Relaxed surfaces of Mo9C12Ti6ZnGe4Cu (P3)

Miller indices refer to the conventional cell with roughly a = 5.3 Å, c = 16.4 Å. A slab's termination, or an adsorbate's site, needn't be the most stable one. Unless it was free, the lattice is the bulk crystal's, which may come from another functional.

A (0001) slab (12 C, 1 Cu, 4 Ge, 9 Mo, 6 Ti and 1 Zn atoms), relaxed in r2SCAN with the first 18 atoms held:
33
Lattice="5.1992 0 0 -2.5996 4.5026 0 0 0 29.1295" pbc="T T F"
Ge 0 0 6.09
Ge 2.6 1.501 6.09
Cu 0 3.002 6.182
Mo 3.473 0.012 8.264
Mo 0.874 1.489 8.264
Mo 3.452 3.002 8.264
C 1.728 0.009 9.473
C 4.328 1.492 9.473
C 1.743 3.002 9.473
Ti 0 3.002 10.737
Ti 0 0 10.753
Ti 2.6 1.501 10.753
C 3.465 0 12.028
C 0.867 1.502 12.028
C -1.732 3.001 12.028
Mo -0.865 1.501 13.329
Mo 1.732 3.003 13.329
Mo -0.868 4.501 13.329
C 3.466 0.001 14.63
C 0.867 1.5 14.63
C 3.465 3.002 14.63
Ti 0 0 15.919
Ti 2.6 1.501 15.905
Ti 0 3.002 15.905
C 1.732 0 17.181
C -0.866 1.5 17.181
C 1.733 3.002 17.181
Mo 3.431 0 18.398
Mo 0.884 1.532 18.398
Mo -1.715 2.971 18.398
Zn 0 0 20.471
Ge 2.6 1.501 20.605
Ge 0 3.002 20.605

A (0001) slab with F added as an adsorbate (36 C, 3 Cu, 1 F, 12 Ge, 27 Mo, 18 Ti and 3 Zn atoms), relaxed in r2SCAN with the first 54 atoms held:
100
Lattice="0 9.0052 0 -7.7988 4.5026 0 0 0 29.1295" pbc="T T F"
Ge -2.6 1.501 6.028
Ge -5.199 3.002 6.028
Ge 0 3.002 6.028
Ge -5.199 6.003 6.028
Ge 0 6.003 6.028
Ge -2.6 7.504 6.028
Zn 0 0 6.161
Zn -2.6 4.503 6.161
Zn -5.199 9.005 6.161
Mo -1.715 2.97 8.236
Mo -4.369 4.503 8.236
Mo -6.914 6.034 8.236
Mo -1.715 6.034 8.236
Mo -4.315 7.473 8.236
Mo -6.968 9.006 8.236
Mo -1.769 9.006 8.236
Mo -4.314 10.537 8.236
Mo -6.915 11.976 8.236
C -0.867 1.501 9.453
C -3.466 3.002 9.453
C -6.066 4.503 9.453
C -0.866 4.503 9.453
C -3.466 6.004 9.453
C -6.066 7.504 9.453
C -0.867 7.504 9.453
C -3.466 9.005 9.453
C -6.066 10.506 9.453
Ti 0 0 10.709
Ti -2.6 1.501 10.737
Ti -5.199 3.002 10.733
Ti 0 3.002 10.733
Ti -2.6 4.503 10.709
Ti -5.199 6.003 10.737
Ti 0 6.003 10.737
Ti -2.6 7.504 10.733
Ti -5.199 9.005 10.709
C -1.734 3.002 12
C -4.332 4.503 12
C -6.932 6.003 12
C -1.733 6.003 12
C -4.333 7.504 12
C -6.932 9.006 12
C -1.733 9.006 12
C -4.332 10.505 12
C -6.933 12.007 12
Mo -0.865 1.501 13.3
Mo -3.467 3.003 13.3
Mo -6.067 4.501 13.3
Mo -0.868 4.501 13.3
Mo -3.464 6.003 13.3
Mo -6.066 7.506 13.3
Mo -0.867 7.506 13.3
Mo -3.467 9.004 13.3
Mo -6.064 10.506 13.3
C -1.733 3.001 14.601
C -4.336 4.504 14.601
C -6.929 6.006 14.601
C -1.735 6.005 14.597
C -4.332 7.501 14.601
C -6.932 9.003 14.597
C -1.734 9.006 14.601
C -4.332 10.507 14.601
C -6.93 12.008 14.597
Ti -2.6 1.501 15.871
Ti -5.199 3.005 15.881
Ti -7.793 4.506 15.875
Ti -2.606 4.506 15.875
Ti -5.199 6.003 15.894
Ti 0 6.003 15.865
Ti -7.796 7.503 15.881
Ti -2.602 7.503 15.881
Ti -5.199 8.998 15.875
C -0.88 4.512 17.136
C -0.852 7.512 17.136
C -6.067 10.49 17.136
C -0.864 1.496 17.152
C -3.463 3.006 17.152
C -6.069 4.511 17.168
C -3.472 5.997 17.168
C -6.057 7.502 17.168
C -3.471 9.006 17.152
Mo -1.719 5.997 18.341
Mo -6.934 9.021 18.341
Mo -6.945 11.998 18.341
Mo -1.755 3.008 18.353
Mo -4.315 4.506 18.4
Mo -6.938 5.986 18.4
Mo -4.345 7.518 18.4
Mo -1.716 9.021 18.353
Mo -4.327 10.484 18.353
Ge -5.199 6.003 20.369
Ge -2.6 1.501 20.546
Cu -0.171 3.27 20.451
Ge -2.521 4.511 20.526
Cu -2.281 7.518 20.451
Ge -0.032 8.933 20.526
Ge -5.246 9.069 20.526
Cu -5.346 11.724 20.451
Ge 0 6.003 20.562
F -5.199 6.003 22.116

A (0001) slab with F added as an adsorbate (36 C, 3 Cu, 1 F, 12 Ge, 27 Mo, 18 Ti and 3 Zn atoms), relaxed in r2SCAN with the first 54 atoms held:
100
Lattice="0 9.0052 0 -7.7988 4.5026 0 0 0 29.1295" pbc="T T F"
Ge 0 0 6.09
Ge -2.6 1.501 6.09
Ge -2.6 4.503 6.09
Ge -5.199 6.003 6.09
Ge 0 6.003 6.09
Ge -5.199 9.005 6.09
Cu -5.199 3.002 6.182
Cu 0 3.002 6.182
Cu -2.6 7.504 6.182
Mo -1.747 3.002 8.264
Mo -4.326 4.515 8.264
Mo -6.925 5.991 8.264
Mo -1.726 5.991 8.264
Mo -4.347 7.504 8.264
Mo -6.925 9.017 8.264
Mo -1.726 9.017 8.264
Mo -4.326 10.494 8.264
Mo -6.946 12.007 8.264
C -0.872 1.492 9.473
C -3.456 3.002 9.473
C -6.071 4.511 9.473
C -0.872 4.511 9.473
C -3.471 5.994 9.473
C -6.055 7.504 9.473
C -0.856 7.504 9.473
C -3.471 9.014 9.473
C -6.071 10.497 9.473
Ti -5.199 3.002 10.737
Ti 0 3.002 10.737
Ti -2.6 7.504 10.737
Ti 0 0 10.753
Ti -2.6 1.501 10.753
Ti -2.6 4.503 10.753
Ti -5.199 6.003 10.753
Ti 0 6.003 10.753
Ti -5.199 9.005 10.753
C -1.732 3.001 12.028
C -4.334 4.503 12.028
C -6.932 6.005 12.028
C -1.732 6.005 12.028
C -4.332 7.503 12.028
C -6.934 9.005 12.028
C -1.734 9.005 12.028
C -4.332 10.507 12.028
C -6.932 12.006 12.028
Mo -0.865 1.501 13.329
Mo -3.467 3.003 13.329
Mo -6.067 4.501 13.329
Mo -0.868 4.501 13.329
Mo -3.464 6.003 13.329
Mo -6.066 7.506 13.329
Mo -0.867 7.506 13.329
Mo -3.467 9.004 13.329
Mo -6.064 10.506 13.329
C -1.731 3.002 14.633
C -4.333 4.504 14.632
C -6.933 6.005 14.633
C -1.733 6.002 14.629
C -4.334 7.505 14.629
C -6.933 9.004 14.633
C -1.731 9.007 14.629
C -4.331 10.506 14.632
C -6.933 12.006 14.632
Ti 0 0.001 15.922
Ti -2.594 1.5 15.903
Ti -5.199 3.002 15.893
Ti 0 3.002 15.921
Ti -2.599 4.503 15.922
Ti -5.201 6.009 15.903
Ti -0.003 5.999 15.902
Ti -2.6 7.504 15.9
Ti -5.199 9.005 15.922
C -0.863 1.501 17.196
C -3.464 3.004 17.176
C -6.068 4.503 17.176
C -0.869 4.5 17.196
C -3.469 6.003 17.17
C -6.067 7.508 17.196
C -0.864 7.503 17.169
C -3.466 9.008 17.17
C -6.064 10.504 17.176
Mo -1.733 2.974 18.426
Mo -4.38 4.512 18.385
Mo -6.908 6.017 18.426
Mo -1.717 6.043 18.388
Mo -4.307 7.472 18.389
Mo -6.957 9.021 18.425
Mo -1.774 8.999 18.389
Mo -4.301 10.543 18.385
Mo -6.916 11.962 18.384
Ge -0.002 3.002 20.361
Zn -2.675 4.558 20.464
Zn -0.008 8.911 20.464
Zn -5.116 9.046 20.464
Ge -5.2 3.003 20.59
Ge -5.115 5.979 20.611
Ge -0.02 6.088 20.61
Ge -2.601 7.503 20.599
Ge -2.659 10.442 20.611
F -7.793 7.509 22.113

A (0001) slab with F added as an adsorbate (36 C, 3 Cu, 1 F, 12 Ge, 27 Mo, 18 Ti and 3 Zn atoms), relaxed in r2SCAN with the first 54 atoms held:
100
Lattice="0 9.0052 0 -7.7988 4.5026 0 0 0 29.1295" pbc="T T F"
Ge 0 0 6.09
Ge -2.6 1.501 6.09
Ge -2.6 4.503 6.09
Ge -5.199 6.003 6.09
Ge 0 6.003 6.09
Ge -5.199 9.005 6.09
Cu -5.199 3.002 6.182
Cu 0 3.002 6.182
Cu -2.6 7.504 6.182
Mo -1.747 3.002 8.264
Mo -4.326 4.515 8.264
Mo -6.925 5.991 8.264
Mo -1.726 5.991 8.264
Mo -4.347 7.504 8.264
Mo -6.925 9.017 8.264
Mo -1.726 9.017 8.264
Mo -4.326 10.494 8.264
Mo -6.946 12.007 8.264
C -0.872 1.492 9.473
C -3.456 3.002 9.473
C -6.071 4.511 9.473
C -0.872 4.511 9.473
C -3.471 5.994 9.473
C -6.055 7.504 9.473
C -0.856 7.504 9.473
C -3.471 9.014 9.473
C -6.071 10.497 9.473
Ti -5.199 3.002 10.737
Ti 0 3.002 10.737
Ti -2.6 7.504 10.737
Ti 0 0 10.753
Ti -2.6 1.501 10.753
Ti -2.6 4.503 10.753
Ti -5.199 6.003 10.753
Ti 0 6.003 10.753
Ti -5.199 9.005 10.753
C -1.732 3.001 12.028
C -4.334 4.503 12.028
C -6.932 6.005 12.028
C -1.732 6.005 12.028
C -4.332 7.503 12.028
C -6.934 9.005 12.028
C -1.734 9.005 12.028
C -4.332 10.507 12.028
C -6.932 12.006 12.028
Mo -0.865 1.501 13.329
Mo -3.467 3.003 13.329
Mo -6.067 4.501 13.329
Mo -0.868 4.501 13.329
Mo -3.464 6.003 13.329
Mo -6.066 7.506 13.329
Mo -0.867 7.506 13.329
Mo -3.467 9.004 13.329
Mo -6.064 10.506 13.329
C -1.735 3.004 14.633
C -4.33 4.503 14.633
C -6.928 6.009 14.622
C -1.734 6.001 14.633
C -4.335 7.507 14.632
C -6.929 9.006 14.632
C -1.74 9.006 14.622
C -4.334 10.503 14.633
C -6.929 12.001 14.622
Ti 0 0 15.876
Ti -2.6 4.503 15.938
Ti -5.194 6.009 15.902
Ti -7.796 7.511 15.902
Ti -2.607 7.503 15.902
Ti -5.199 9.005 15.942
Ti -7.796 10.499 15.903
Ti -2.607 10.507 15.902
Ti -5.195 12.001 15.902
C -0.869 1.505 17.142
C -6.061 4.503 17.141
C -0.869 7.5 17.141
C -3.466 3.002 17.195
C -0.867 4.502 17.195
C -3.466 6.003 17.195
C -6.061 7.512 17.207
C -3.475 9.005 17.207
C -6.061 10.499 17.207
Mo -6.928 6.012 18.347
Mo -1.742 9.005 18.347
Mo -6.929 11.999 18.347
Mo -1.709 2.959 18.388
Mo -4.382 4.502 18.388
Mo -1.708 6.046 18.388
Mo -4.309 7.463 18.457
Mo -6.98 9.005 18.457
Mo -4.308 10.548 18.457
Zn 0 0.001 20.472
Zn -2.599 4.503 20.521
Zn -5.199 9.005 20.537
Ge -2.462 1.454 20.592
Ge -0.026 2.861 20.592
Ge -5.309 3.098 20.592
Ge -5.308 5.91 20.592
Ge -0.028 6.145 20.592
Ge -2.463 7.552 20.592
F -2.595 4.512 22.31

A (0001) slab (36 C, 3 Cu, 12 Ge, 27 Mo, 18 Ti and 3 Zn atoms), relaxed in r2SCAN with the first 54 atoms held:
99
Lattice="0 9.0052 0 -7.7988 4.5026 0 0 0 29.1295" pbc="T T F"
Ge -2.6 1.501 6.028
Ge -5.199 3.002 6.028
Ge 0 3.002 6.028
Ge -5.199 6.003 6.028
Ge 0 6.003 6.028
Ge -2.6 7.504 6.028
Zn 0 0 6.161
Zn -2.6 4.503 6.161
Zn -5.199 9.005 6.161
Mo -1.715 2.97 8.236
Mo -4.369 4.503 8.236
Mo -6.914 6.034 8.236
Mo -1.715 6.034 8.236
Mo -4.315 7.473 8.236
Mo -6.968 9.006 8.236
Mo -1.769 9.006 8.236
Mo -4.314 10.537 8.236
Mo -6.915 11.976 8.236
C -0.867 1.501 9.453
C -3.466 3.002 9.453
C -6.066 4.503 9.453
C -0.866 4.503 9.453
C -3.466 6.004 9.453
C -6.066 7.504 9.453
C -0.867 7.504 9.453
C -3.466 9.005 9.453
C -6.066 10.506 9.453
Ti 0 0 10.709
Ti -2.6 1.501 10.737
Ti -5.199 3.002 10.733
Ti 0 3.002 10.733
Ti -2.6 4.503 10.709
Ti -5.199 6.003 10.737
Ti 0 6.003 10.737
Ti -2.6 7.504 10.733
Ti -5.199 9.005 10.709
C -1.734 3.002 12
C -4.332 4.503 12
C -6.932 6.003 12
C -1.733 6.003 12
C -4.333 7.504 12
C -6.932 9.006 12
C -1.733 9.006 12
C -4.332 10.505 12
C -6.933 12.007 12
Mo -0.865 1.501 13.3
Mo -3.467 3.003 13.3
Mo -6.067 4.501 13.3
Mo -0.868 4.501 13.3
Mo -3.464 6.003 13.3
Mo -6.066 7.506 13.3
Mo -0.867 7.506 13.3
Mo -3.467 9.004 13.3
Mo -6.064 10.506 13.3
C -1.732 3.001 14.6
C -4.336 4.503 14.601
C -6.93 6.006 14.601
C -1.735 6.004 14.597
C -4.331 7.501 14.601
C -6.932 9.003 14.597
C -1.734 9.005 14.6
C -4.332 10.508 14.6
C -6.931 12.008 14.597
Ti -2.6 1.501 15.87
Ti -5.201 3.003 15.879
Ti -7.797 4.508 15.875
Ti -2.605 4.501 15.875
Ti -5.199 6.003 15.888
Ti 0 6.003 15.867
Ti -7.797 7.505 15.879
Ti -2.6 7.502 15.879
Ti -5.195 9.001 15.875
C -0.876 4.512 17.141
C -0.853 7.508 17.141
C -6.069 10.493 17.141
C -0.87 1.501 17.153
C -3.464 2.999 17.153
C -6.075 4.518 17.161
C -3.475 5.987 17.161
C -6.048 7.505 17.161
C -3.464 9.009 17.153
Mo -1.727 5.995 18.344
Mo -6.928 9.015 18.344
Mo -6.942 12.006 18.344
Mo -1.754 3.003 18.355
Mo -4.33 4.511 18.389
Mo -6.927 5.997 18.389
Mo -4.341 7.503 18.389
Mo -1.722 9.022 18.355
Mo -4.324 10.488 18.355
Ge -2.6 1.501 20.516
Cu -0.206 3.303 20.458
Ge -7.712 4.457 20.537
Ge -2.603 4.6 20.537
Cu -2.236 7.532 20.458
Ge -5.282 8.953 20.537
Cu -5.357 11.678 20.458
Ge -5.199 6.003 20.557
Ge 0 6.003 20.556
